Relaxed structures from a DFT study of a Si vacancy near the interface of SiO2 on Si(110)

They can include metastable forms and reference structures, such as a clean host or a free molecule. Learned potentials proposed many of the starting structures, and made any amorphous part.

A periodic cell (H6O73Si151, charge -1, net moment 1 μB), relaxed in r2SCAN:
230
Lattice="10.8886 0 0 0 11.5491 0 -0.1241 0.8352 31.0585" pbc="T T T"
Si 1.545 4.057 0.55
Si 1.529 0.276 0.627
Si 7.962 2.117 0.633
Si 2.892 6.003 0.704
Si 7.984 6.043 0.658
Si 1.463 7.854 0.689
Si 2.748 9.825 0.718
Si 6.653 0.17 0.834
Si 2.931 2.162 0.784
Si 8.101 9.883 0.827
Si 6.708 4.088 0.889
Si 6.709 7.996 0.877
Si 9.534 2.147 2.432
Si 0.047 0.252 2.501
Si 0.06 4.064 2.455
Si 9.544 5.989 2.47
Si 0.037 7.893 2.579
Si 9.582 9.853 2.638
Si 4.095 5.979 2.728
Si 4.013 9.835 2.706
Si 5.366 0.2 2.76
Si 4.08 2.165 2.804
Si 5.44 4.069 2.835
Si 5.399 7.941 2.79
Si 1.322 0.242 4.518
Si 8.234 2.128 4.46
Si 1.296 4.061 4.516
Si 8.209 5.99 4.484
Si 6.834 0.228 4.57
Si 2.681 2.164 4.648
Si 2.724 5.941 4.625
Si 1.357 7.887 4.565
Si 6.846 7.921 4.612
Si 2.654 9.847 4.592
Si 8.199 9.853 4.559
Si 6.888 4.046 4.65
Si 10.834 0.262 6.429
Si 10.79 4.014 6.444
Si 5.479 0.217 6.502
Si 9.371 2.096 6.52
Si 4.124 2.152 6.525
Si 4.182 5.912 6.539
Si 9.518 5.996 6.453
Si -0.017 7.919 6.472
Si 5.431 7.914 6.505
Si 4.072 9.866 6.476
Si 9.529 9.853 6.489
Si 5.661 3.957 6.668
Si 6.946 0.397 8.323
Si 1.313 4.114 8.346
Si 1.303 0.302 8.354
Si 2.704 2.204 8.401
Si 2.715 6.018 8.382
Si 8.151 6.014 8.39
Si 6.778 7.946 8.419
Si 1.368 7.97 8.38
Si 2.69 9.917 8.394
Si 8.105 9.895 8.364
Si 7.135 3.892 8.657
Si 9.127 2.479 10.014
Si 10.649 0.472 10.148
Si 5.48 0.303 10.214
Si 10.788 4.174 10.243
Si 4.078 2.205 10.309
Si 5.466 4.12 10.331
Si 4.079 6.048 10.296
Si 9.522 6.154 10.285
Si 5.401 7.997 10.33
Si -0.008 8.064 10.3
Si 4.067 9.95 10.305
Si 9.482 9.973 10.26
Si 1.2 0.371 12.11
Si 8.094 2.27 12.143
Si 2.648 2.233 12.187
Si 1.289 4.162 12.163
Si 2.679 6.078 12.193
Si 8.124 6.103 12.194
Si 1.338 8.034 12.229
Si 2.636 9.996 12.192
Si 8.135 9.95 12.197
Si 6.763 11.867 12.184
Si 6.742 4.183 12.289
Si 6.764 8.033 12.255
Si 9.487 2.241 14.042
Si 4.024 2.221 14.101
Si -0.05 4.164 14.099
Si 4.035 6.118 14.122
Si 9.479 6.106 14.108
Si 9.475 9.934 14.134
Si -0.056 11.867 14.111
Si 5.391 11.87 14.104
Si 5.354 4.164 14.173
Si -0.036 8.021 14.163
Si 5.363 8.054 14.169
Si 3.977 9.978 14.166
Si 1.426 4.144 15.938
Si 8.179 2.24 15.983
Si 2.678 6.109 16.023
Si 8.035 6.097 15.967
Si 8.051 9.944 16.022
Si 6.753 11.893 16.024
Si 2.737 2.2 16.05
Si 6.751 4.133 16.058
Si 1.269 8.012 16.14
Si 2.638 9.945 16.143
Si 1.283 11.89 16.069
Si 6.659 8.036 16.159
Si 0.137 4.224 17.837
Si 9.459 5.972 17.792
Si 9.596 2.36 17.893
Si 9.383 9.99 17.931
Si 4.092 2.213 17.995
Si 5.43 4.143 18.014
Si 3.998 6.014 17.959
Si 10.647 7.992 17.987
Si 5.434 11.829 17.977
Si 10.804 11.852 18.012
Si 5.252 7.972 18.139
Si 3.961 10.011 18.131
O 8.54 2.787 19.096
O 8.556 5.544 19.119
H 3.192 2.212 19.189
O 0.961 4.365 19.281
O 3.071 5.961 19.322
O 8.5 10.105 19.331
O 6.398 11.729 19.317
O 6.332 4.169 19.41
O 0.825 11.639 19.377
O 3.101 10.321 19.523
O 6.06 7.696 19.577
Si 7.925 4.164 19.694
Si 1.868 5.35 20.201
Si 7.402 10.864 20.234
Si 0.249 7.946 20.27
Si 1.734 10.688 20.327
O 1.031 9.292 20.732
O 1.002 6.588 20.778
H 9.817 7.97 20.928
Si 6.087 8.201 21.106
O 6.636 9.724 21.095
O 8.295 4.128 21.246
O 8.07 11.898 21.284
O 2.458 4.523 21.452
O 1.928 11.478 21.717
O 4.608 8.234 21.787
O 6.962 7.22 22.081
O 4.924 3.995 22.342
O 3.079 2.109 22.363
Si 3.328 3.701 22.51
Si 8.719 4.609 22.707
Si 7.685 0.845 22.774
O 6.589 2.024 22.761
O 9.173 6.171 22.78
Si 2.067 0.982 22.93
O 9.957 3.735 23.241
Si 8.088 7.279 23.267
O 0.694 1.695 23.413
Si 6.064 3.425 23.358
Si 4.434 8.342 23.394
O 8.402 8.873 23.433
O 9.015 1.296 23.546
O 7.35 4.389 23.57
O 7.008 11.179 23.566
O 3.186 9.273 23.775
Si 10.2 2.301 23.957
O 2.917 4.058 24.048
O 4.122 6.861 23.997
O 5.807 8.937 24.035
Si 7.219 9.723 24.189
O 2.67 11.774 24.235
O 0.777 10.077 24.645
H 0.354 9.219 24.713
O 5.33 3.27 24.804
O 7.834 6.85 24.833
Si 2.378 10.268 24.768
Si 3.883 3.789 25.333
Si 3.606 6.687 25.529
O 10.127 2.532 25.566
O 2.001 6.937 25.621
O 7.602 9.925 25.745
O 10.293 7.152 25.923
O 9.074 4.876 26.121
O 4 5.221 26.09
Si 8.811 6.472 26.077
O 3.256 2.664 26.292
O 2.878 10.028 26.297
H 6.693 12.248 26.316
O 4.359 7.835 26.366
Si 9.469 3.431 26.742
Si 0.816 7.01 26.718
Si 6.787 10.871 26.798
O 5.323 10.252 26.976
Si 4.076 9.262 27.078
O 8.136 2.782 27.402
O 8.134 7.026 27.431
O 1.384 1.274 27.578
Si 2.661 2.248 27.727
O 0.892 5.728 27.668
O 1.047 8.277 27.68
O 10.486 3.568 27.997
O 7.507 10.824 28.242
O 9.885 11.987 28.364
O 2.19 3.598 28.495
O 9.719 9.383 28.503
O 3.76 1.45 28.61
Si 0.81 4.434 28.615
O 3.867 8.872 28.637
O 7.387 4.929 28.701
O 5.931 2.819 28.843
Si 7.456 3.33 28.773
Si 7.42 6.527 28.791
Si 0.564 12.087 28.761
O 5.908 7.112 28.858
Si 0.393 9.142 28.865
O 1.142 10.579 28.923
Si 8.959 10.76 28.9
Si 4.771 7.966 29.645
Si 4.823 2.017 29.693
O 8.309 2.879 30.083
O 8.298 6.952 30.095
O 0.705 1.298 30.183
O 0.581 4.837 30.161
O 0.515 8.46 30.319
O 3.78 6.966 30.445
O 5.567 0.852 30.53
O 8.878 10.828 30.504
O 5.545 8.962 30.65
H 3.563 10.658 30.631
O 4.019 2.983 30.707
H 5.606 4.984 30.829

A periodic cell (H6O73Si151, charge -1, net moment 1 μB), relaxed in r2SCAN:
230
Lattice="10.8886 0 0 0 11.5491 0 -0.1241 0.8352 31.0585" pbc="T T T"
Si 1.528 0.283 0.625
Si 1.542 4.061 0.556
Si 7.959 2.125 0.65
Si 2.889 6.009 0.705
Si 7.989 6.05 0.657
Si 1.462 7.862 0.691
Si 2.751 9.833 0.723
Si 6.654 0.176 0.847
Si 2.932 2.168 0.788
Si 8.099 9.89 0.824
Si 6.707 4.098 0.881
Si 6.713 8 0.871
Si 0.04 0.253 2.493
Si 9.528 2.154 2.465
Si 0.056 4.071 2.466
Si 9.543 5.996 2.476
Si 0.033 7.905 2.58
Si 9.572 9.859 2.639
Si 4.096 5.99 2.725
Si 4.028 9.835 2.705
Si 5.374 0.208 2.778
Si 4.083 2.169 2.806
Si 5.438 4.075 2.82
Si 5.41 7.943 2.788
Si 1.344 0.226 4.485
Si 8.214 2.142 4.496
Si 1.309 4.071 4.516
Si 8.21 5.994 4.489
Si 6.837 0.226 4.598
Si 2.676 2.161 4.641
Si 6.869 4.065 4.645
Si 2.709 5.963 4.609
Si 1.347 7.898 4.566
Si 6.839 7.919 4.624
Si 2.676 9.842 4.591
Si 8.196 9.848 4.569
Si 0.006 0.216 6.404
Si 5.459 0.239 6.512
Si 9.53 2.117 6.475
Si 4.086 2.163 6.534
Si -0.023 4.062 6.472
Si 4.113 5.937 6.535
Si 9.516 5.992 6.46
Si -0.016 7.915 6.485
Si 5.417 7.903 6.515
Si 9.524 9.846 6.496
Si 4.07 9.864 6.501
Si 5.562 4.01 6.607
Si 1.3 0.275 8.363
Si 2.679 2.192 8.421
Si 2.685 5.984 8.419
Si 8.159 5.967 8.404
Si 1.36 7.945 8.402
Si 6.761 7.877 8.43
Si 8.11 9.792 8.386
Si 2.687 9.893 8.419
Si 6.832 11.766 8.428
Si 1.26 4.081 8.465
Si 8.479 1.915 8.611
Si 6.989 3.921 8.55
Si 10.526 0.494 10.044
Si 4.055 2.195 10.328
Si 5.458 4.096 10.343
Si 4.072 6.027 10.319
Si 9.529 6.053 10.312
Si -0.024 7.998 10.311
Si 4.046 9.919 10.34
Si 9.49 9.931 10.27
Si 5.436 11.826 10.328
Si 10.687 4 10.375
Si 5.397 7.972 10.352
Si 8.286 2.308 12.035
Si 1.124 0.414 12.055
Si 6.858 0.387 12.199
Si 2.621 2.244 12.199
Si 1.287 4.191 12.183
Si 2.687 6.085 12.224
Si 8.122 6.1 12.203
Si 1.329 8.027 12.238
Si 2.583 10.018 12.191
Si 8.137 9.954 12.201
Si 6.813 4.135 12.256
Si 6.77 8.036 12.268
Si 4.034 2.22 14.092
Si 9.477 2.259 14.055
Si -0.039 4.166 14.128
Si 5.388 4.151 14.134
Si 4.07 6.117 14.123
Si 9.482 6.104 14.119
Si 9.482 9.942 14.136
Si 5.422 11.886 14.094
Si 10.824 11.886 14.103
Si -0.039 8.022 14.172
Si 5.364 8.069 14.171
Si 3.977 10.003 14.15
Si 2.751 2.205 16.046
Si 8.185 2.25 16.001
Si 6.754 4.137 16.046
Si 1.445 4.154 15.954
Si 2.701 6.113 16.02
Si 8.032 6.105 15.971
Si 8.06 9.956 16.025
Si 6.758 11.903 16.032
Si 1.287 8.017 16.135
Si 2.65 9.957 16.138
Si 1.292 11.897 16.054
Si 6.664 8.053 16.161
Si 0.148 4.233 17.844
Si 9.466 5.979 17.79
Si 9.606 2.368 17.902
Si 9.398 10 17.93
Si 4.099 2.217 17.994
Si 5.436 4.148 18.003
Si 4.008 6.02 17.961
Si 10.661 7.998 17.981
Si 5.44 11.833 17.983
Si -0.072 11.864 18.004
Si 5.26 7.979 18.141
Si 3.967 10.016 18.132
O 8.572 2.793 19.126
O 8.575 5.551 19.127
H 3.195 2.224 19.186
O 0.954 4.381 19.299
O 3.079 5.961 19.323
O 8.515 10.117 19.331
O 6.403 11.733 19.325
O 6.349 4.169 19.392
O 0.843 11.656 19.368
O 3.104 10.316 19.526
O 6.072 7.704 19.579
Si 7.937 4.172 19.697
Si 1.874 5.364 20.206
Si 7.415 10.87 20.236
Si 0.254 7.956 20.267
Si 1.738 10.698 20.323
O 1.018 9.312 20.734
O 1.021 6.61 20.786
H 9.819 7.969 20.92
Si 6.1 8.208 21.107
O 6.656 9.727 21.101
O 8.275 4.149 21.257
O 8.08 11.905 21.289
O 2.463 4.538 21.461
O 1.935 11.487 21.715
O 4.621 8.242 21.788
O 6.97 7.226 22.087
O 4.931 4.003 22.349
O 3.083 2.12 22.368
Si 3.334 3.711 22.513
Si 8.719 4.617 22.713
Si 7.69 0.85 22.776
O 6.596 2.031 22.766
O 9.181 6.177 22.794
Si 2.072 0.989 22.929
O 9.957 3.735 23.239
Si 8.094 7.286 23.272
O 0.698 1.698 23.416
Si 6.071 3.432 23.364
Si 4.443 8.348 23.394
O 8.409 8.88 23.443
O 9.016 1.296 23.559
O 7.356 4.394 23.588
O 7.008 11.184 23.567
O 3.194 9.279 23.775
Si 10.203 2.304 23.958
O 4.126 6.868 23.998
O 5.813 8.942 24.043
O 2.923 4.066 24.053
Si 7.223 9.731 24.192
O 2.675 11.781 24.236
O 0.785 10.077 24.65
H 0.372 9.212 24.667
O 5.335 3.274 24.81
O 7.836 6.857 24.839
Si 2.386 10.274 24.766
Si 3.89 3.796 25.336
Si 3.612 6.694 25.529
O 10.133 2.539 25.568
O 2.006 6.946 25.625
O 7.604 9.938 25.75
O 10.297 7.146 25.929
O 9.069 4.876 26.13
O 4.006 5.229 26.094
Si 8.811 6.473 26.08
H 6.679 0.709 26.315
O 3.265 2.674 26.299
O 2.886 10.036 26.297
O 4.366 7.84 26.369
Si 9.475 3.433 26.746
Si 0.821 7.015 26.721
Si 6.786 10.883 26.8
O 5.329 10.254 26.995
Si 4.079 9.267 27.08
O 8.149 2.78 27.42
O 8.135 7.029 27.435
O 1.395 1.279 27.578
Si 2.67 2.256 27.731
O 0.907 5.736 27.677
O 1.044 8.283 27.683
O 10.495 3.575 27.999
O 7.512 10.848 28.242
O 9.893 11.998 28.362
O 2.197 3.602 28.505
O 9.718 9.395 28.509
O 3.769 1.459 28.616
Si 0.818 4.441 28.619
O 3.864 8.87 28.639
O 7.397 4.929 28.712
Si 7.473 3.331 28.79
Si 7.424 6.528 28.794
Si 0.572 12.094 28.758
O 5.95 2.815 28.867
O 5.911 7.109 28.867
Si 0.393 9.151 28.866
O 1.146 10.585 28.925
Si 8.963 10.776 28.9
Si 4.769 7.965 29.645
Si 4.826 2.023 29.705
O 8.326 2.889 30.106
O 8.306 6.957 30.096
O 0.713 1.306 30.179
O 0.582 4.84 30.167
O 0.513 8.471 30.322
O 3.776 6.966 30.446
O 8.88 10.849 30.505
O 5.553 0.857 30.556
H 3.559 10.664 30.631
O 4.02 2.997 30.711
O 5.54 8.962 30.653
H 5.614 4.991 30.813

A periodic cell (H6O73Si151, charge -1, net moment 1 μB), relaxed in r2SCAN:
230
Lattice="10.8886 0 0 0 11.5491 0 -0.1241 0.8352 31.0585" pbc="T T T"
Si 1.481 0.286 0.637
Si 7.912 2.126 0.641
Si 1.506 4.065 0.565
Si 2.846 6.016 0.705
Si 7.938 6.047 0.658
Si 1.414 7.867 0.691
Si 2.703 9.836 0.728
Si 6.609 0.176 0.841
Si 2.89 2.167 0.793
Si 8.053 9.892 0.824
Si 6.652 4.097 0.865
Si 6.668 8.002 0.879
Si 10.873 0.258 2.509
Si 9.474 2.16 2.456
Si 0.005 4.073 2.471
Si 9.49 5.997 2.476
Si 10.856 7.914 2.567
Si 9.51 9.865 2.647
Si 4.044 5.996 2.728
Si 3.973 9.842 2.713
Si 5.326 0.209 2.771
Si 4.034 2.17 2.813
Si 5.384 4.081 2.805
Si 5.359 7.949 2.797
Si 1.269 0.237 4.521
Si 8.16 2.146 4.482
Si 1.25 4.074 4.53
Si 8.161 5.994 4.492
Si 1.274 7.912 4.548
Si 6.783 0.23 4.592
Si 2.613 2.162 4.641
Si 6.809 4.071 4.629
Si 2.626 5.985 4.593
Si 6.782 7.911 4.638
Si 2.607 9.848 4.594
Si 8.139 9.848 4.585
Si 5.383 0.23 6.489
Si 10.831 0.236 6.466
Si 9.438 2.132 6.478
Si 4.013 2.165 6.532
Si 5.428 4.057 6.541
Si 10.796 4.051 6.491
Si 3.988 5.945 6.531
Si 9.475 6 6.463
Si 5.356 7.895 6.533
Si 10.833 7.922 6.489
Si 4.018 9.851 6.485
Si 9.485 9.854 6.505
Si 1.28 0.233 8.418
Si 6.776 0.255 8.373
Si 2.637 2.16 8.449
Si 6.83 4.01 8.438
Si 8.109 5.992 8.394
Si 1.336 7.926 8.402
Si 6.75 7.922 8.428
Si 2.68 9.872 8.424
Si 8.101 9.85 8.406
Si 8.235 2.079 8.511
Si 1.125 3.98 8.534
Si 2.584 5.927 8.462
Si 5.452 0.294 10.307
Si 10.697 0.365 10.255
Si 4.056 2.2 10.331
Si 5.436 4.12 10.324
Si 4.048 6.032 10.315
Si 9.485 6.044 10.318
Si -0.019 7.953 10.317
Si 4.072 9.919 10.338
Si 9.527 9.887 10.285
Si 5.398 7.973 10.351
Si 10.541 3.945 10.556
Si 8.557 2.462 11.862
Si 7.01 0.47 12.08
Si 1.274 11.849 12.144
Si 2.662 2.213 12.223
Si 1.31 4.153 12.237
Si 6.889 4.161 12.18
Si 2.698 6.065 12.227
Si 8.132 6.156 12.223
Si 1.356 8.006 12.243
Si 2.691 9.95 12.241
Si 8.181 9.972 12.2
Si 6.779 8.076 12.272
Si 9.578 2.269 14.007
Si 5.554 11.925 14.025
Si 4.111 2.217 14.081
Si 5.479 4.132 14.096
Si 4.134 6.096 14.097
Si 9.527 6.113 14.126
Si 9.523 9.948 14.145
Si 0.009 11.872 14.127
Si 0.023 4.182 14.187
Si 0.004 8.03 14.178
Si 5.425 8.054 14.195
Si 4.104 10.005 14.152
Si 8.25 2.247 15.948
Si 2.831 2.199 16.045
Si 6.822 4.134 16.024
Si 1.53 4.153 15.98
Si 2.776 6.112 16.004
Si 8.094 6.104 15.988
Si 8.109 9.953 16.036
Si 6.821 11.908 16.006
Si 1.367 8.027 16.115
Si 2.736 9.973 16.127
Si 1.358 11.9 16.073
Si 6.722 8.041 16.179
Si 0.215 4.229 17.849
Si 9.543 5.98 17.792
Si 9.667 2.372 17.867
Si 9.456 9.999 17.936
Si 4.172 2.219 17.995
Si 5.502 4.152 17.984
Si 4.064 6.017 17.951
Si 10.736 8.004 17.968
Si 5.506 11.835 17.964
Si -0.017 11.867 18.008
Si 5.303 7.979 18.148
Si 4.023 10.026 18.137
O 8.616 2.803 19.077
O 8.666 5.557 19.142
H 3.266 2.229 19.185
O 0.987 4.365 19.322
O 3.122 5.93 19.302
O 6.491 11.723 19.287
O 6.417 4.197 19.37
O 8.592 10.103 19.352
O 0.879 11.67 19.385
O 3.154 10.347 19.523
O 6.103 7.692 19.587
Si 8.003 4.178 19.683
Si 1.92 5.358 20.204
Si 7.471 10.86 20.232
Si 0.312 7.96 20.257
Si 1.785 10.71 20.327
O 1.078 9.314 20.724
O 1.081 6.617 20.775
H 9.877 7.968 20.91
Si 6.123 8.208 21.11
O 6.686 9.726 21.086
O 8.324 4.121 21.248
O 8.109 11.901 21.295
O 2.502 4.544 21.466
O 1.964 11.488 21.727
O 4.642 8.248 21.788
O 6.986 7.222 22.09
O 3.098 2.121 22.376
O 4.955 3.993 22.355
Si 3.358 3.71 22.52
Si 8.743 4.604 22.71
Si 7.709 0.838 22.783
O 6.607 2.013 22.778
O 9.193 6.167 22.794
Si 2.089 0.992 22.941
O 9.98 3.731 23.25
Si 8.105 7.274 23.278
O 0.713 1.694 23.435
Si 6.088 3.418 23.373
Si 4.452 8.347 23.394
O 8.425 8.866 23.458
O 9.032 1.291 23.565
O 7.378 4.377 23.578
O 7.029 11.168 23.566
O 3.206 9.284 23.768
Si 10.216 2.299 23.972
O 4.12 6.869 23.997
O 5.824 8.931 24.045
O 2.94 4.069 24.055
Si 7.236 9.718 24.201
O 2.692 11.783 24.247
H 0.368 9.222 24.64
O 0.789 10.084 24.616
O 5.347 3.272 24.82
O 7.828 6.841 24.839
Si 2.389 10.274 24.759
Si 3.899 3.796 25.343
Si 3.606 6.692 25.53
O 10.125 2.535 25.581
O 1.999 6.937 25.633
O 7.601 9.931 25.762
O 10.282 7.147 25.928
O 9.063 4.874 26.138
O 4.013 5.231 26.097
Si 8.799 6.469 26.087
O 3.254 2.679 26.3
O 2.865 10.026 26.294
H 6.675 12.253 26.304
O 4.359 7.841 26.367
Si 0.805 7.015 26.723
Si 9.455 3.429 26.755
Si 6.772 10.881 26.799
O 5.31 10.26 26.977
Si 4.064 9.267 27.076
O 8.119 2.782 27.415
O 8.114 7.027 27.437
O 1.362 1.29 27.578
Si 2.642 2.262 27.727
O 0.873 5.737 27.68
O 1.022 8.287 27.68
O 10.467 3.57 28.014
O 7.481 10.849 28.249
O 9.861 12.003 28.369
O 2.172 3.61 28.5
O 9.691 9.401 28.502
O 3.733 1.458 28.614
Si 0.79 4.442 28.624
O 3.842 8.877 28.633
O 7.358 4.932 28.704
Si 7.433 3.333 28.782
Si 7.392 6.53 28.793
Si 0.541 12.101 28.76
O 5.909 2.819 28.86
O 5.88 7.115 28.868
Si 0.366 9.157 28.858
O 1.117 10.593 28.919
Si 8.933 10.777 28.906
Si 4.735 7.968 29.646
Si 4.788 2.025 29.702
O 8.283 2.889 30.099
O 8.268 6.956 30.1
O 0.678 1.309 30.185
O 0.553 4.842 30.171
O 0.48 8.475 30.314
O 3.732 6.975 30.443
O 5.517 0.855 30.544
O 8.847 10.841 30.511
H 3.513 10.671 30.637
O 3.978 2.99 30.715
O 5.497 8.966 30.658
H 5.569 4.992 30.79

A periodic cell (H6O73Si151), relaxed in r2SCAN:
230
Lattice="10.8886 0 0 0 11.5491 0 -0.1241 0.8352 31.0585" pbc="T T T"
Si 1.504 0.264 0.617
Si 7.932 2.104 0.635
Si 1.525 4.043 0.554
Si 2.867 5.993 0.696
Si 7.962 6.028 0.651
Si 1.437 7.845 0.68
Si 2.725 9.813 0.711
Si 6.632 0.152 0.832
Si 2.91 2.146 0.782
Si 8.078 9.868 0.814
Si 6.679 4.077 0.868
Si 6.69 7.979 0.869
Si 9.502 2.132 2.449
Si 0.01 0.228 2.486
Si 0.03 4.048 2.466
Si 9.515 5.972 2.471
Si 0.002 7.882 2.569
Si 9.54 9.833 2.638
Si 4.07 5.968 2.72
Si 4 9.812 2.694
Si 5.345 0.183 2.761
Si 4.059 2.147 2.802
Si 5.411 4.055 2.808
Si 5.383 7.921 2.786
Si 1.315 0.203 4.477
Si 8.177 2.116 4.468
Si 1.28 4.046 4.521
Si 8.184 5.971 4.486
Si 6.804 0.199 4.58
Si 2.646 2.137 4.633
Si 6.839 4.044 4.633
Si 2.675 5.94 4.601
Si 1.316 7.875 4.552
Si 6.799 7.884 4.629
Si 2.644 9.816 4.577
Si 8.16 9.817 4.568
Si -0.017 0.192 6.401
Si 9.5 2.093 6.437
Si 5.414 0.209 6.483
Si 4.045 2.142 6.529
Si 10.825 4.036 6.48
Si 4.041 5.895 6.549
Si 9.494 5.976 6.457
Si 5.371 7.861 6.524
Si 10.856 7.895 6.479
Si 4.042 9.829 6.481
Si 9.503 9.824 6.486
Si 5.513 3.992 6.582
Si 1.307 0.228 8.347
Si 2.655 2.16 8.436
Si 8.135 5.958 8.396
Si 1.347 7.915 8.396
Si 6.741 7.87 8.425
Si 8.099 9.781 8.378
Si 2.694 9.855 8.414
Si 6.792 11.74 8.386
Si 8.37 1.924 8.506
Si 6.935 3.932 8.514
Si 1.147 3.983 8.523
Si 2.609 5.918 8.46
Si 10.612 0.387 10.076
Si 5.452 0.295 10.312
Si 4.053 2.199 10.33
Si 5.45 4.106 10.336
Si 4.054 6.026 10.319
Si 9.476 6.063 10.329
Si -0.01 7.965 10.312
Si 4.061 9.926 10.335
Si 9.491 9.883 10.262
Si 5.392 7.972 10.351
Si 10.564 3.977 10.544
Si 8.446 2.5 12.012
Si 1.169 0.386 12.077
Si 6.975 0.479 12.11
Si 2.638 2.237 12.21
Si 6.829 4.214 12.236
Si 2.688 6.087 12.227
Si 8.117 6.181 12.234
Si 1.34 8.03 12.244
Si 2.622 10.006 12.197
Si 8.168 9.993 12.199
Si 1.295 4.178 12.251
Si 6.76 8.1 12.273
Si 5.51 0.4 14.045
Si 4.067 2.24 14.09
Si 9.551 2.3 14.077
Si 5.42 4.167 14.136
Si 4.093 6.134 14.116
Si 9.502 6.139 14.139
Si 4.037 10.049 14.133
Si 9.501 9.966 14.145
Si -0.029 11.898 14.113
Si 0.002 4.211 14.201
Si -0.014 8.05 14.183
Si 5.38 8.095 14.18
Si 8.206 2.273 15.991
Si 1.503 4.182 15.996
Si 6.782 4.163 16.049
Si 2.744 6.144 16.023
Si 8.054 6.133 15.988
Si 8.082 9.975 16.033
Si 6.789 11.927 16.018
Si 2.795 2.222 16.055
Si 1.333 8.053 16.13
Si 2.701 9.999 16.128
Si 1.324 11.923 16.064
Si 6.68 8.075 16.17
Si 9.503 6.004 17.797
Si 9.636 2.391 17.895
Si 0.182 4.254 17.865
Si 9.427 10.014 17.938
Si 4.139 2.237 18.006
Si 5.465 4.174 18.012
Si 4.035 6.043 17.97
Si 10.704 8.022 17.982
Si -0.049 11.884 18.01
Si 5.476 11.854 17.978
Si 3.999 10.044 18.137
Si 5.28 8.002 18.156
O 8.584 2.821 19.097
O 8.619 5.576 19.135
H 3.225 2.24 19.189
O 0.959 4.394 19.33
O 3.084 5.967 19.311
O 8.554 10.12 19.342
O 6.462 11.745 19.296
O 6.383 4.209 19.392
O 0.864 11.681 19.37
O 3.127 10.353 19.517
O 6.094 7.718 19.583
Si 7.971 4.198 19.702
Si 1.894 5.379 20.223
Si 7.446 10.879 20.238
Si 0.283 7.978 20.276
Si 1.763 10.725 20.327
O 1.05 9.334 20.726
O 1.049 6.633 20.793
H 9.844 7.992 20.919
Si 6.115 8.222 21.115
O 6.665 9.744 21.09
O 8.315 4.15 21.256
O 8.099 11.916 21.291
O 2.493 4.557 21.469
O 1.956 11.508 21.717
O 4.633 8.25 21.788
O 6.989 7.238 22.084
O 3.099 2.133 22.37
O 4.95 4.011 22.356
Si 3.354 3.722 22.524
Si 8.74 4.622 22.721
Si 7.706 0.855 22.783
O 6.61 2.034 22.769
O 9.193 6.185 22.796
Si 2.091 1.004 22.939
O 9.976 3.744 23.251
Si 8.105 7.291 23.279
O 0.716 1.71 23.424
Si 6.086 3.433 23.372
Si 4.448 8.353 23.396
O 8.42 8.884 23.455
O 9.034 1.302 23.558
O 7.372 4.396 23.584
O 7.025 11.186 23.568
O 3.2 9.286 23.772
Si 10.218 2.309 23.966
O 4.127 6.872 23.996
O 5.821 8.945 24.039
O 2.937 4.073 24.06
Si 7.23 9.734 24.2
O 2.692 11.788 24.239
O 0.787 10.098 24.627
H 0.36 9.24 24.68
O 5.347 3.275 24.817
O 7.835 6.855 24.84
Si 2.388 10.281 24.762
Si 3.902 3.799 25.344
Si 3.614 6.692 25.529
O 10.137 2.536 25.576
O 2.006 6.932 25.628
O 7.596 9.941 25.761
O 10.292 7.14 25.931
O 9.063 4.87 26.131
O 4.02 5.232 26.099
Si 8.807 6.467 26.082
H 6.673 0.712 26.326
O 3.264 2.678 26.303
O 2.87 10.031 26.296
O 4.364 7.844 26.365
Si 9.465 3.428 26.747
Si 0.818 7.004 26.72
Si 6.772 10.884 26.807
O 5.312 10.262 26.996
Si 4.067 9.267 27.078
O 8.135 2.772 27.412
O 8.125 7.018 27.437
O 1.378 1.274 27.572
Si 2.654 2.25 27.726
O 0.896 5.728 27.682
O 1.039 8.276 27.679
O 10.476 3.568 28.008
O 7.491 10.838 28.255
O 9.875 11.988 28.362
O 2.18 3.59 28.511
O 9.704 9.385 28.501
O 3.747 1.445 28.613
Si 0.803 4.432 28.62
O 3.85 8.863 28.636
O 7.376 4.917 28.717
Si 0.555 12.085 28.749
Si 7.454 3.318 28.78
Si 7.409 6.516 28.79
O 5.932 2.799 28.864
O 5.897 7.099 28.87
Si 0.379 9.141 28.856
O 1.129 10.577 28.925
Si 8.947 10.763 28.898
Si 4.749 7.953 29.639
Si 4.808 2.004 29.696
O 8.306 2.871 30.099
O 8.289 6.941 30.098
O 0.693 1.296 30.175
O 0.564 4.827 30.171
O 0.492 8.457 30.314
O 3.754 6.952 30.442
O 5.533 0.833 30.543
O 8.87 10.826 30.507
H 3.539 10.646 30.625
O 4.005 2.971 30.716
O 5.51 8.945 30.661
H 5.581 4.971 30.806
